Relaxed point defects in MgCd2Te2S (Imm2)

Each is one defect in a periodic cell, named by the atoms that it adds and removes. Nearby atoms may have rearranged, and its site needn't be the most stable one. Unless it was free, the lattice is the bulk crystal's, which may come from another functional.

One S vacancy (Cd16Mg8S7Te16, charge +2), relaxed in r2SCAN+rVV10:
47
Lattice="0 -8.8379 6.177 0 8.8379 6.177 -13.3267 0 0" pbc="T T T"
Cd -11.164 -2.306 2.698
Cd -2.159 -2.301 2.693
Mg -6.662 -2.198 3.223
Cd -10.725 2.211 3.153
Mg -6.662 2.208 3.164
Cd -2.599 2.216 3.152
S -6.662 -4.427 4.293
S -6.66 0.018 4.318
S -6.663 4.398 4.319
Te -11.132 -4.471 4.503
Te -2.193 -4.465 4.498
Te -11.192 -0.116 4.476
Te -2.13 -0.112 4.472
Te -11.195 4.539 4.473
Te -2.131 4.54 4.476
Cd -8.66 -4.359 5.85
Cd -4.664 -4.358 5.849
Mg 0.001 -3.59 5.796
Mg -13.322 8.014 5.799
Cd -8.692 0.002 5.853
Cd -4.627 -0.001 5.852
Cd -8.697 4.431 5.853
Cd -4.631 4.428 5.854
Mg 0 0.134 6.244
Mg -13.325 4.287 6.245
Te -8.728 -6.623 7.482
Te -4.597 -6.623 7.48
S -13.325 -1.958 7.513
Te -8.809 2.216 7.545
Te -4.514 2.214 7.545
S 0.001 2.21 7.463
S -13.324 6.38 7.514
Te -8.733 -2.196 7.562
Te -4.587 -2.196 7.563
Te -8.737 6.624 7.565
Te -4.588 6.623 7.564
Cd -11.163 -2.109 8.871
Cd -2.158 -2.106 8.875
Cd -11.248 2.211 8.903
Cd -2.076 2.215 8.904
Mg -6.662 2.208 9.32
Mg -6.661 -2.224 9.402
S -6.661 0.007 10.47
Te -11.129 0.053 10.679
Te -2.19 0.059 10.682
Cd -8.657 -0.048 12.029
Cd -4.664 -0.049 12.028

One S vacancy (Cd16Mg8S7Te16, charge -2), relaxed in r2SCAN+rVV10:
47
Lattice="0 -8.8379 6.177 0 8.8379 6.177 -13.3267 0 0" pbc="T T T"
Mg -13.085 -0.162 0.264
Cd -11.898 1.614 2.05
Cd -1.442 2.811 2.063
Cd -2.037 -2.052 2.769
Cd -11.292 -2.254 2.947
Mg -6.665 2.211 3.126
Mg -6.726 -2.202 3.165
Te -2.014 0.344 4.205
Te -11.303 4.085 4.209
S -6.629 0.003 4.347
S -6.694 4.42 4.346
S -6.701 -4.415 4.351
Te -2.204 -4.295 4.429
Te -11.102 0.042 4.518
Te -2.226 4.385 4.53
Te -11.314 -4.51 4.663
Cd -4.406 0.06 5.689
Cd -8.915 4.374 5.693
Cd -8.746 -4.531 5.921
Cd -4.639 -4.4 5.902
Cd -8.684 -0.012 5.911
Cd -4.645 4.449 5.917
Mg -0.007 0.07 6.167
Mg -13.313 4.351 6.168
Mg -0.24 -4.265 6.446
Te -4.435 -2.099 7.548
S -0.049 -2.023 7.474
S -13.325 2.21 7.452
S -13.272 6.439 7.478
Te -8.757 -2.257 7.585
Te -8.817 2.247 7.593
Te -4.505 2.181 7.59
Te -8.885 6.531 7.551
Te -4.559 6.688 7.598
Te -8.902 -6.7 7.657
Te -4.43 -6.551 7.653
Cd -11.279 -2.36 8.939
Cd -11.29 2.181 9.004
Cd -2.034 2.248 9.004
Cd -2.027 -2.164 9.122
Mg -6.596 -2.213 9.337
Mg -6.66 2.21 9.367
S -6.622 -0.004 10.528
Te -11.118 -0.119 10.602
Te -2.01 0.096 10.835
Cd -8.685 -0.008 12.078
Cd -4.575 0.116 12.096

One Te vacancy (Cd16Mg8S8Te15, charge +2), relaxed in r2SCAN+rVV10:
47
Lattice="0 -8.8379 6.177 0 8.8379 6.177 -13.3267 0 0" pbc="T T T"
Mg -0.028 -0.002 0.05
Cd -11.226 -2.629 2.384
Cd -11.237 2.628 2.39
Cd -2.089 -2.249 2.708
Cd -2.092 2.26 2.707
Mg -6.614 -2.227 3.204
Mg -6.616 2.219 3.204
S -6.646 -4.43 4.308
S -6.603 -0.004 4.328
S -6.642 4.422 4.307
Te -1.99 0.006 4.374
Te -2.21 -4.393 4.455
Te -11.184 -4.346 4.525
Te -11.188 4.348 4.526
Te -2.205 4.4 4.454
Cd -8.66 -4.447 5.821
Cd -4.453 0.001 5.765
Cd -8.659 4.454 5.817
Cd -4.639 -4.43 5.884
Cd -4.634 4.427 5.883
Mg -0.105 -4.381 6.195
Mg -0.105 4.378 6.201
Cd -8.136 -0.001 6.289
Mg -0.414 0 6.593
S -0.037 -6.604 7.349
S -0.012 -2.229 7.442
S -0.016 2.226 7.446
S -0.032 6.602 7.351
Te -4.542 -6.662 7.542
Te -4.537 -2.181 7.522
Te -4.54 2.18 7.523
Te -8.735 6.683 7.55
Te -4.54 6.661 7.541
Te -8.742 -6.677 7.554
Te -8.863 -2.286 7.597
Te -8.866 2.289 7.591
Cd -11.324 -2.222 9.011
Cd -2.114 -2.24 8.955
Cd -11.324 2.224 9.011
Cd -2.118 2.246 8.958
Mg -6.65 -2.224 9.333
Mg -6.655 2.217 9.331
S -6.667 -0.002 10.44
Te -2.145 0.001 10.623
Te -11.202 0.001 10.668
Cd -8.71 0.005 11.93
Cd -4.621 0.001 11.967

One Te vacancy (Cd16Mg8S8Te15, charge -2), relaxed in r2SCAN+rVV10:
47
Lattice="0 -8.8379 6.177 0 8.8379 6.177 -13.3267 0 0" pbc="T T T"
Mg -13.257 0.033 0.117
Te -9.099 2.084 1.585
Cd -1.945 -2.149 2.707
Cd -2.06 2.281 2.699
Mg -6.724 -2.277 3.094
Mg -6.766 2.139 3.09
Cd -10.738 -1.385 3.571
Cd -11.96 1.439 3.566
S -6.768 -4.502 4.309
S -6.614 -0.071 4.251
Te -11.245 4.269 4.339
S -6.666 4.358 4.304
Te -11.141 -4.245 4.377
Te -2.208 0.063 4.447
Te -2.05 4.515 4.444
Te -2.113 -4.374 4.466
Cd -8.99 -0.308 5.397
Cd -4.647 -4.423 5.756
Cd -4.656 -0.014 5.838
Cd -8.819 4.353 5.785
Cd -4.563 4.419 5.762
Mg -13.176 0.223 5.933
Cd -8.817 -4.591 5.993
Mg -13.21 -4.402 6.232
Mg -13.181 4.624 6.31
S -13.217 -2.055 7.232
Te -8.86 1.968 7.313
S -13.31 -6.594 7.417
S -13.286 2.305 7.362
Te -4.564 -6.614 7.52
Te -4.513 2.224 7.548
Te -8.89 6.554 7.524
Te -4.482 6.602 7.545
Te -8.76 -2.239 7.558
Te -4.511 -2.235 7.56
S -13.122 6.764 7.567
Cd -1.947 -2.143 8.793
Cd -11.244 -2.245 8.916
Cd -2.007 2.247 8.908
Cd -11.203 2.302 8.91
Mg -6.769 2.164 9.223
Mg -6.68 -2.247 9.371
S -6.668 0.001 10.489
Te -11.159 0.026 10.599
Te -2.089 0.009 10.617
Cd -4.58 -0.011 11.99
Cd -8.703 0.012 12.1

One Te vacancy (Cd16Mg8S8Te15, charge +1, atomic moments summing to 0.4 μB), relaxed in r2SCAN+rVV10:
47
Lattice="0 -8.8379 6.177 0 8.8379 6.177 -13.3267 0 0" pbc="T T T"
Mg -0.019 -0.003 0.04
Cd -2.093 -2.223 2.714
Cd -2.085 2.232 2.717
Mg -6.623 -2.216 3.19
Mg -6.623 2.213 3.191
S -6.633 -4.419 4.302
S -6.584 -0.001 4.334
S -6.635 4.414 4.303
Te -2.008 0.002 4.413
Te -2.168 -4.375 4.468
Te -2.171 4.381 4.475
Te -11.167 -4.315 4.608
Te -11.171 4.306 4.601
Cd -4.456 0.009 5.799
Cd -8.623 -4.483 5.863
Cd -4.609 -4.425 5.857
Cd -4.614 4.438 5.861
Cd -8.629 4.478 5.858
Mg -0.075 -4.406 6.264
Cd -8.092 -0.005 6.319
Mg -0.074 4.401 6.264
Mg -0.465 -0.003 6.656
S -0.088 -6.648 7.342
S -0.09 6.642 7.342
Te -8.717 -6.729 7.548
Te -4.536 -6.641 7.547
Te -4.548 -2.195 7.532
S -0.049 -2.227 7.471
Te -4.548 2.206 7.537
S -0.041 2.221 7.469
Te -8.718 6.719 7.546
Te -4.541 6.659 7.54
Te -8.865 -2.286 7.603
Te -8.865 2.28 7.597
Cd -11.22 -5.793 8.279
Cd -11.224 5.796 8.291
Cd -11.344 -2.314 9.03
Cd -2.133 -2.246 8.983
Cd -11.338 2.312 9.031
Cd -2.127 2.252 8.975
Mg -6.666 -2.228 9.333
Mg -6.669 2.223 9.333
S -6.66 -0.002 10.428
Te -11.221 -0.001 10.606
Te -2.166 0.005 10.626
Cd -8.739 -0.003 11.89
Cd -4.635 0.013 11.984

One Te vacancy (Cd16Mg8S8Te15, charge -1, atomic moments summing to 0.5 μB), relaxed in r2SCAN+rVV10:
47
Lattice="0 -8.8379 6.177 0 8.8379 6.177 -13.3267 0 0" pbc="T T T"
Mg -13.27 -0.008 0.112
Cd -1.946 -2.201 2.694
Cd -2.008 2.281 2.717
Cd -11.373 1.551 2.945
Mg -6.695 -2.234 3.112
Mg -6.707 2.181 3.152
Cd -11.002 -1.272 3.257
S -6.738 -4.473 4.284
Te -11.172 -4.126 4.339
S -6.688 -0.037 4.291
S -6.694 4.408 4.332
Te -2.1 0.032 4.445
Te -11.218 4.149 4.366
Te -2.135 -4.378 4.484
Te -2.081 4.447 4.513
Cd -9.16 -0.246 5.344
Cd -4.66 -4.447 5.782
Cd -4.646 -0.005 5.809
Cd -4.604 4.436 5.81
Cd -8.817 -4.453 5.878
Cd -8.808 4.35 5.864
Mg -13.221 -4.415 6.199
Mg -13.196 4.537 6.305
Mg -0.175 0.048 6.407
S -13.302 -6.606 7.376
S -13.266 -2.18 7.401
Te -8.858 1.974 7.358
S -13.276 2.253 7.432
Te -8.806 -2.175 7.521
Te -4.523 -2.232 7.532
Te -4.516 2.212 7.541
S -13.134 6.702 7.533
Te -8.897 -6.669 7.605
Te -4.517 -6.619 7.57
Te -8.88 6.595 7.562
Te -4.477 6.633 7.563
Cd -2.045 -2.224 8.909
Cd -2.045 2.253 8.948
Cd -11.202 -2.312 9.003
Cd -11.16 2.341 8.97
Mg -6.758 2.172 9.234
Mg -6.692 -2.227 9.328
S -6.648 -0.002 10.475
Te -11.162 0.019 10.618
Te -2.102 0.001 10.636
Cd -8.685 -0.026 12.046
Cd -4.59 0.008 12.006

One Te vacancy (Cd16Mg8S8Te15, charge -3, atomic moments summing to 0.4 μB), relaxed in r2SCAN+rVV10:
47
Lattice="0 -8.8379 6.177 0 8.8379 6.177 -13.3267 0 0" pbc="T T T"
Mg -13.229 0.011 0.142
Te -9.054 2.108 1.544
Cd -1.982 -2.145 2.692
Cd -2.049 2.228 2.686
Mg -6.765 -2.224 3.149
Mg -6.774 2.103 3.118
Cd -10.856 -1.294 3.308
Cd -11.97 1.313 3.457
S -6.725 -0.057 4.343
Te -11.241 4.169 4.313
S -6.65 4.339 4.302
S -6.735 -4.453 4.352
Te -11.116 -4.155 4.362
Te -2.096 4.474 4.41
Te -2.132 -4.352 4.474
Te -2.081 0.045 4.492
Cd -9.329 -0.228 5.425
Cd -4.618 -0.01 5.747
Cd -4.631 -4.399 5.82
Cd -8.821 4.319 5.784
Cd -4.577 4.412 5.801
Cd -8.814 -4.53 6.008
Mg -12.923 0.203 5.989
Mg -13.198 -4.373 6.201
Mg -13.23 4.518 6.236
S -0.029 -6.569 7.337
S -13.19 -2.079 7.278
Te -8.806 2.018 7.423
S -13.275 2.293 7.411
S -13.263 6.658 7.418
Te -4.572 -6.635 7.538
Te -8.844 6.542 7.482
Te -8.734 -2.198 7.584
Te -4.494 -2.191 7.574
Te -4.495 2.2 7.555
Te -4.528 6.619 7.567
Cd -1.927 -2.146 8.807
Cd -2 2.256 8.927
Cd -11.198 -2.297 8.963
Cd -11.179 2.353 8.95
Mg -6.728 2.214 9.277
Mg -6.667 -2.254 9.387
S -6.646 0.01 10.491
Te -11.154 0.024 10.603
Te -2.072 0.009 10.628
Cd -4.563 -0.016 11.986
Cd -8.693 0.018 12.09

One Cd vacancy (Cd15Mg8S8Te16, charge -2), loosely relaxed in r2SCAN+rVV10:
47
Lattice="0 -8.8379 6.177 0 8.8379 6.177 -13.3267 0 0" pbc="T T T"
Mg -13.313 0 0.078
Cd -2.074 -2.188 2.752
Cd -11.292 -2.095 2.845
Cd -11.289 2.104 2.842
Cd -2.072 2.195 2.754
Mg -6.719 -2.134 3.21
Mg -6.718 2.133 3.21
S -6.703 -4.4 4.317
S -6.687 -0.001 4.334
S -6.7 4.398 4.318
Te -11.161 -4.421 4.455
Te -2.142 -4.416 4.48
Te -2.131 0.002 4.508
Te -11.161 4.429 4.452
Te -2.139 4.422 4.48
Te -10.95 0.004 4.583
Cd -4.647 -4.395 5.829
Cd -4.693 0.003 5.804
Cd -4.644 4.4 5.83
Cd -8.723 -4.268 5.963
Cd -8.72 4.278 5.964
Mg -13.284 -4.411 6.247
Mg -13.193 -0.001 6.17
Mg -13.282 4.411 6.246
S -0.001 -6.628 7.418
S -13.283 -2.207 7.413
Te -8.763 -1.928 7.4
Te -8.773 1.937 7.403
S -13.286 2.207 7.412
S -0.002 6.628 7.418
Te -8.83 -6.595 7.546
Te -8.832 6.601 7.549
Te -4.551 -6.615 7.559
Te -4.534 -2.203 7.585
Te -4.535 2.205 7.586
Te -4.552 6.62 7.559
Cd -11.1 -2.221 8.863
Cd -2.033 -2.207 8.901
Cd -11.107 2.231 8.865
Cd -2.034 2.215 8.903
Mg -6.798 -2.237 9.296
Mg -6.802 2.237 9.292
S -6.687 0 10.488
Te -11.204 0.004 10.634
Te -2.149 0.004 10.653
Cd -8.739 0.003 12.038
Cd -4.646 0.004 12.014

One interstitial S atom (Cd16Mg8S9Te16, charge -2), loosely relaxed in r2SCAN+rVV10:
49
Lattice="0 -8.8379 6.177 0 8.8379 6.177 -13.3267 0 0" pbc="T T T"
Mg -0.078 0.091 0.216
Cd -11.265 -2.216 2.697
Cd -2.028 -2.199 2.742
Cd -11.171 2.261 2.743
Cd -2.083 2.265 2.822
Mg -6.58 2.56 2.958
Mg -6.697 -2.186 3.244
S -6.56 -4.835 3.931
S -6.574 0.422 3.931
Te -11.166 -4.414 4.416
Te -2.082 -4.409 4.442
Te -11.173 -0.013 4.411
S -6.652 4.557 4.355
Te -2.101 -0.007 4.461
Te -2.168 4.44 4.57
Te -11.264 4.273 4.702
Cd -4.724 -4.338 5.571
S -7.126 -2.206 5.552
Cd -4.752 -0.093 5.583
Cd -8.599 -4.22 5.655
Cd -8.621 -0.212 5.682
Cd -8.686 4.358 5.898
Cd -4.655 4.406 5.938
Mg -13.279 -4.366 6.268
Mg -13.281 -0.066 6.266
Mg -0.083 4.316 6.399
Te -4.413 -6.47 7.41
Te -8.782 -6.434 7.426
Te -8.784 2.013 7.438
Te -4.416 2.043 7.415
S -0.009 6.624 7.37
S 0.001 -6.529 7.497
Te -4.49 -2.222 7.532
S -0.052 -2.216 7.508
S 0 2.096 7.496
Te -8.783 6.624 7.548
Te -4.532 6.623 7.634
Te -9.33 -2.226 7.955
Cd -11.177 2.155 8.922
Cd -2.155 -2.211 8.965
Cd -2.083 2.147 8.996
Mg -6.58 1.857 9.146
Mg -6.861 -2.215 9.163
Cd -11.601 -2.218 9.41
S -6.654 -0.148 10.531
Te -2.169 -0.026 10.747
Te -11.261 0.13 10.869
Cd -4.658 0.002 12.115
Cd -8.689 0.053 12.077

One interstitial S atom (Cd16Mg8S9Te16, charge -1, atomic moments summing to 0.6 μB), loosely relaxed in r2SCAN+rVV10:
49
Lattice="0 -8.8379 6.177 0 8.8379 6.177 -13.3267 0 0" pbc="T T T"
Mg -0.047 0.067 0.146
Cd -11.258 -2.189 2.689
Cd -2.059 -2.185 2.687
Cd -11.186 2.313 2.679
Cd -2.045 2.271 2.806
Mg -6.572 2.509 2.98
Mg -6.771 -2.208 3.448
S -6.517 -4.725 4.027
S -6.502 0.332 3.965
Te -11.217 -4.401 4.402
Te -2.066 -4.379 4.424
Te -2.101 0.001 4.43
Te -11.238 0.051 4.365
S -6.585 4.473 4.431
Te -2.16 4.476 4.511
Te -11.222 4.358 4.617
Cd -8.652 0.119 5.421
Cd -8.638 -4.465 5.522
Cd -4.614 -4.405 5.649
S -7.665 -2.125 5.743
Cd -4.664 0 5.655
Cd -8.678 4.333 5.912
Cd -4.576 4.438 5.991
Mg -13.315 -0.007 6.234
Mg -13.301 -4.368 6.259
Mg -0.053 4.378 6.321
Te -8.751 -6.575 7.418
Te -4.408 -6.525 7.449
S 0 -6.544 7.436
Te -4.588 -2.212 7.45
S -0.076 -2.178 7.444
S -0.008 2.156 7.44
S -0.002 6.641 7.362
Te -8.794 1.992 7.498
Te -4.412 2.093 7.492
Te -8.751 6.562 7.608
Te -4.608 6.632 7.709
Te -9.168 -2.698 8.174
Cd -2.217 -2.194 8.879
Cd -11.239 2.186 8.901
Cd -2.041 2.17 9.005
Mg -6.575 1.938 9.202
Mg -6.72 -2.247 9.318
Cd -11.626 -2.098 9.258
S -6.617 -0.113 10.536
Te -2.165 -0.04 10.7
Te -11.191 0.128 10.816
Cd -8.65 -0.074 12.087
Cd -4.617 -0.041 12.13

One interstitial Te atom (Cd16Mg8S8Te17, charge -2), loosely relaxed in r2SCAN+rVV10:
49
Lattice="0 -8.8379 6.177 0 8.8379 6.177 -13.3267 0 0" pbc="T T T"
Te -8.719 2.17 1.516
Cd -11.309 -2.062 2.531
Cd -1.988 -2.264 2.596
Cd -11.252 2.323 2.79
Cd -1.95 2.228 2.943
Mg -6.661 -2.225 3.205
Mg -6.636 2.173 3.323
S -6.719 -4.394 4.408
Te -2.328 -4.44 4.431
S -6.601 -0.064 4.394
Te -2.203 -0.14 4.397
Te -11.158 0.019 4.398
S -6.618 4.43 4.388
Te -11.195 4.489 4.539
Te -2.044 4.371 4.74
Cd -8.733 4.488 5.848
Cd -4.64 -4.415 5.905
Cd -8.721 -0.093 5.861
Cd -4.59 4.335 5.907
Te -10.953 -3.538 5.972
Cd -4.558 -0.073 5.951
Cd -4.559 -8.681 6.118
Mg -13.309 -8.587 6.114
Mg -0.041 -0.461 6.124
Mg -0.153 -4.393 6.251
Cd -8.362 -4.239 6.367
Mg -13.172 4.349 6.552
S -0.074 1.742 7.066
S -0.094 6.938 7.149
S -0.017 -6.548 7.469
Te -8.678 2.223 7.489
Te -8.743 6.707 7.542
S -0.366 -2.3 7.638
Te -4.515 2.166 7.631
Te -4.557 6.601 7.56
Te -4.444 -2.253 7.692
Te -4.462 -6.497 7.796
Te -8.368 -1.9 7.964
Cd -11.18 -2.457 8.595
Cd -11.245 1.855 8.557
Cd -1.885 2.21 8.759
Te -12.331 4.274 9.159
Cd -2.164 -2.181 9.324
Mg -6.657 2.25 9.411
Mg -6.338 -2.08 9.682
Te -11.171 -0.105 10.519
S -6.549 0.163 10.712
Te -2.24 0.21 10.708
Cd -8.782 0.084 11.976

One interstitial Te atom (Cd16Mg8S8Te17, charge -1, atomic moments summing to 0.6 μB), loosely relaxed in r2SCAN+rVV10:
49
Lattice="0 -8.8379 6.177 0 8.8379 6.177 -13.3267 0 0" pbc="T T T"
Te -8.739 2.087 1.588
Cd -11.297 -1.98 2.44
Cd -2.03 -2.224 2.66
Cd -11.288 2.297 2.819
Cd -1.992 2.26 2.907
Mg -6.658 -2.244 3.215
Mg -6.605 2.147 3.331
S -6.671 -4.427 4.395
S -6.607 -0.087 4.406
Te -2.222 -0.075 4.422
Te -11.193 0.004 4.42
S -6.624 4.406 4.379
Te -2.271 -4.401 4.477
Te -11.215 4.474 4.551
Te -2.027 4.411 4.686
Te -10.832 -3.645 5.748
Cd -8.733 -0.112 5.833
Cd -8.731 4.432 5.836
Cd -4.611 -4.402 5.913
Cd -4.561 4.387 5.865
Cd -4.579 -0.047 5.971
Mg -0.03 -8.602 6.138
Mg -0.077 -0.282 6.144
Cd -8.293 -4.438 6.339
Mg -0.074 -4.385 6.273
Mg -13.2 4.411 6.572
S -0.088 1.899 7.163
S -0.132 6.906 7.185
S -0.018 -6.545 7.466
Te -8.68 2.174 7.485
Te -8.726 6.653 7.533
S -0.203 -2.239 7.587
Te -4.521 2.214 7.604
Te -4.559 6.609 7.57
Te -4.482 -6.534 7.742
Te -4.489 -2.235 7.699
Te -8.53 -2.037 7.885
Cd -11.216 1.861 8.587
Cd -11.23 -2.329 8.766
Cd -1.965 2.247 8.836
Cd -2.115 -2.184 9.209
Te -12.192 4.312 9.303
Mg -6.643 2.23 9.39
Mg -6.458 -2.131 9.635
Te -11.168 -0.038 10.601
S -6.578 0.116 10.653
Te -2.237 0.168 10.679
Cd -8.74 0.051 12.004
Cd -4.576 0.113 12.235

One interstitial Mg atom (Cd16Mg9S8Te16, charge +2), loosely relaxed in r2SCAN+rVV10:
49
Lattice="0 -8.8379 6.177 0 8.8379 6.177 -13.3267 0 0" pbc="T T T"
Mg -0.04 -0.029 0.077
Cd -11.265 2.34 2.599
Cd -11.263 -2.213 2.669
Cd -2.087 -2.206 2.718
Cd -2.111 2.194 2.762
Mg -6.634 -2.216 3.165
Mg -6.613 2.214 3.187
S -6.657 -4.426 4.3
S -6.659 -0.005 4.3
S -6.653 4.426 4.304
Te -2.182 -4.395 4.45
Te -2.125 4.421 4.432
Te -11.188 -4.486 4.475
Te -2.184 -0.019 4.451
Te -11.19 0.06 4.472
Te -11.167 4.318 4.544
Cd -4.625 -4.443 5.841
Cd -4.628 0.021 5.842
Cd -4.588 4.431 5.823
Cd -8.624 -4.52 5.858
Cd -8.63 0.101 5.853
Cd -8.661 4.439 5.852
Mg -11.139 -2.212 6.015
Mg -0.131 -4.538 6.244
Mg -0.131 0.109 6.246
Mg -0.042 4.438 6.254
S -0.043 -6.68 7.423
S -13.19 -2.215 7.375
S -0.042 2.252 7.424
S -0.009 6.624 7.409
Te -4.534 -6.646 7.534
Te -4.535 -2.212 7.516
Te -4.533 2.225 7.533
Te -4.532 6.626 7.536
Te -8.766 -6.666 7.594
Te -8.841 -2.208 7.56
Te -8.763 2.244 7.59
Te -8.789 6.629 7.577
Cd -11.262 2.08 8.776
Cd -2.129 -2.207 8.938
Cd -2.111 2.229 8.939
Cd -11.282 -2.212 9.236
Mg -6.575 -2.215 9.382
Mg -6.613 2.193 9.363
S -6.654 -0.019 10.481
Te -2.126 0.001 10.612
Te -11.168 0.096 10.718
Cd -8.663 -0.019 12.028
Cd -4.59 -0.014 12.002

One interstitial Cd atom (Cd17Mg8S8Te16, charge +2), relaxed in r2SCAN+rVV10:
49
Lattice="0 -8.8379 6.177 0 8.8379 6.177 -13.3267 0 0" pbc="T T T"
Mg -13.322 -0.002 0.047
Cd -11.272 -2.183 2.686
Cd -2.05 -2.178 2.686
Cd -11.324 2.204 2.81
Cd -2 2.209 2.813
Mg -6.661 -2.273 3.122
Mg -6.663 2 3.334
S -6.662 4.411 4.254
Te -11.308 -4.423 4.387
S -6.657 -4.427 4.376
Te -2.006 -4.419 4.389
S -6.662 -0.153 4.39
Te -11.165 -0.036 4.464
Te -2.161 -0.031 4.465
Te -11.211 4.415 4.478
Te -2.111 4.419 4.481
Cd -8.908 -4.427 5.65
Cd -4.406 -4.418 5.653
Cd -8.766 4.416 5.808
Cd -4.559 4.416 5.807
Cd -8.737 -0.022 5.862
Cd -4.589 -0.021 5.862
Mg -13.325 -0.012 6.227
Mg -13.32 -4.427 6.326
Mg -13.324 4.412 6.282
S 0.001 -6.65 7.412
S -13.323 -2.203 7.411
S 0.001 2.185 7.368
S -13.324 6.639 7.367
Te -8.793 2.213 7.528
Te -4.53 2.214 7.526
Te -8.793 6.618 7.526
Te -4.53 6.619 7.525
Te -8.782 -6.598 7.608
Te -4.544 -6.596 7.606
Te -8.779 -2.253 7.607
Te -4.541 -2.248 7.609
Cd -6.659 -4.425 7.677
Cd -11.272 2.176 8.864
Cd -2.052 2.181 8.865
Cd -11.321 -2.213 8.988
Cd -1.998 -2.208 8.988
Mg -6.661 2.258 9.299
Mg -6.663 -2.015 9.512
Te -11.159 0.026 10.64
Te -2.158 0.031 10.644
S -6.661 0.137 10.566
Cd -8.734 0.015 12.039
Cd -4.587 0.015 12.037

S in place of one Mg atom (Cd16Mg7S9Te16, charge +2), loosely relaxed in r2SCAN+rVV10:
48
Lattice="0 -8.8379 6.177 0 8.8379 6.177 -13.3267 0 0" pbc="T T T"
Cd -11.3 -2.206 2.698
Cd -2.025 -2.216 2.699
Cd -11.277 2.183 2.699
Cd -2.04 2.175 2.702
Mg -6.664 -2.204 3.155
Mg -6.66 2.19 3.174
S -6.662 -0.011 4.316
S -6.67 4.377 4.338
S -6.655 -4.372 4.355
Te -11.179 -0.006 4.415
Te -2.147 -0.016 4.415
Te -11.15 -4.384 4.482
Te -2.169 -4.392 4.486
Te -11.181 4.377 4.464
Te -2.154 4.371 4.464
Cd -8.732 0.012 5.804
Cd -4.593 -0.001 5.805
Cd -8.718 4.35 5.844
Cd -4.622 4.352 5.843
Cd -8.696 -4.334 5.87
Cd -4.617 -4.333 5.877
Mg -13.322 -4.301 6.185
Mg -0.001 -0.01 6.166
Mg -0.004 4.278 6.215
S -13.323 -6.447 7.383
S -0.001 -2.156 7.395
S 0 2.126 7.402
S 0.001 6.381 7.412
Te -8.817 6.564 7.549
Te -8.803 -6.557 7.56
Te -4.517 -6.563 7.562
Te -8.817 -2.131 7.631
Te -4.511 -2.137 7.644
Te -8.808 2.163 7.619
Te -4.518 2.158 7.61
Te -4.509 6.561 7.551
Cd -11.303 -2.335 8.882
Cd -2.021 -2.345 8.884
Cd -2.04 2.349 8.867
Cd -11.292 2.351 8.872
Mg -6.668 -2.233 9.414
Mg -6.66 2.249 9.405
S -6.66 0.009 10.531
Te -11.338 0.022 10.667
Te -1.99 0.019 10.666
S -0.002 0.078 12.113
Cd -8.571 0.007 12.223
Cd -4.747 0.001 12.221

S in place of one Mg atom (Cd16Mg7S9Te16, charge -2), relaxed in r2SCAN+rVV10:
48
Lattice="0 -8.8379 6.177 0 8.8379 6.177 -13.3267 0 0" pbc="T T T"
Cd -11.061 -2.075 2.5
Cd -11.321 2.25 2.545
Cd -1.939 2.351 2.569
Cd -2.559 -2.155 3.018
Mg -6.69 2.216 3.149
Mg -6.644 -2.161 3.157
S -6.699 -4.359 4.321
Te -11.174 -4.284 4.331
Te -11.182 0.046 4.338
S -6.632 4.441 4.267
S -6.683 0.029 4.351
Te -2.165 0.175 4.433
Te -11.143 4.375 4.362
Te -2.096 4.486 4.41
Te -2.322 -4.479 4.628
Cd -8.821 -4.4 5.805
Cd -8.794 0.028 5.831
Cd -8.726 4.426 5.773
Cd -4.539 4.479 5.785
Cd -4.604 0.113 5.866
Cd -4.752 -4.437 5.988
Mg -13.319 -4.277 6.19
Mg -13.298 -0.027 6.163
Mg -13.272 4.36 6.219
S -12.807 6.817 6.861
S -13.299 -6.434 7.243
S -13.304 -2.132 7.41
S -13.279 2.109 7.352
Te -8.601 6.699 7.398
Te -4.65 6.761 7.41
Te -8.766 -6.639 7.484
Te -8.826 2.249 7.545
Te -4.539 -6.685 7.603
Te -8.832 -2.188 7.552
Te -4.496 -2.128 7.561
Te -4.471 2.321 7.576
S -0.558 5.579 8.227
Cd -11.28 -2.073 9.027
Cd -2.018 -2.016 8.995
Cd -11.301 2.168 8.997
Cd -1.963 2.19 8.971
Mg -6.661 -2.16 9.301
Mg -6.661 2.294 9.289
S -6.62 0.076 10.402
Te -11.338 0.061 10.779
Te -1.884 0.078 10.781
Cd -8.775 0.065 11.802
Cd -4.446 0.131 11.788

S in place of one Mg atom (Cd16Mg7S9Te16, charge +1, atomic moments summing to 0.7 μB), loosely relaxed in r2SCAN+rVV10:
48
Lattice="0 -8.8379 6.177 0 8.8379 6.177 -13.3267 0 0" pbc="T T T"
Cd -11.331 -2.233 2.717
Cd -1.995 -2.238 2.719
Cd -11.291 2.199 2.747
Cd -2.031 2.198 2.748
Mg -6.663 -2.197 3.165
Mg -6.662 2.185 3.174
S -6.659 -4.386 4.345
S -6.663 -0.008 4.335
S -6.667 4.387 4.331
Te -11.175 -0.022 4.43
Te -2.149 -0.026 4.431
Te -11.152 -4.402 4.501
Te -2.17 -4.409 4.504
Te -11.165 4.383 4.511
Te -2.167 4.382 4.512
Cd -8.74 0.007 5.823
Cd -4.584 0.002 5.822
Cd -8.698 -4.367 5.872
Cd -4.621 -4.369 5.874
Cd -8.7 4.388 5.862
Cd -4.634 4.387 5.862
Mg -13.322 -4.316 6.215
Mg 0.001 -0.001 6.177
Mg -0.003 4.309 6.252
S -13.323 -2.157 7.38
S -0.002 2.139 7.395
S 0 6.375 7.44
S -13.325 -6.347 7.5
Te -8.813 -6.581 7.576
Te -4.509 -6.585 7.577
Te -8.804 -2.162 7.62
Te -4.518 -2.163 7.622
Te -8.794 2.182 7.604
Te -4.533 2.179 7.6
Te -8.823 6.589 7.578
Te -4.503 6.586 7.578
Cd -11.302 -2.385 8.872
Cd -2.018 -2.393 8.868
Cd -11.285 2.358 8.864
Cd -2.047 2.353 8.865
Mg -6.662 -2.225 9.405
Mg -6.662 2.231 9.401
Te -11.295 -0.001 10.525
S -6.661 0.003 10.547
Te -2.035 -0.008 10.523
S -0.004 0.168 11.895
Cd -8.64 0.003 12.187
Cd -4.68 0 12.186
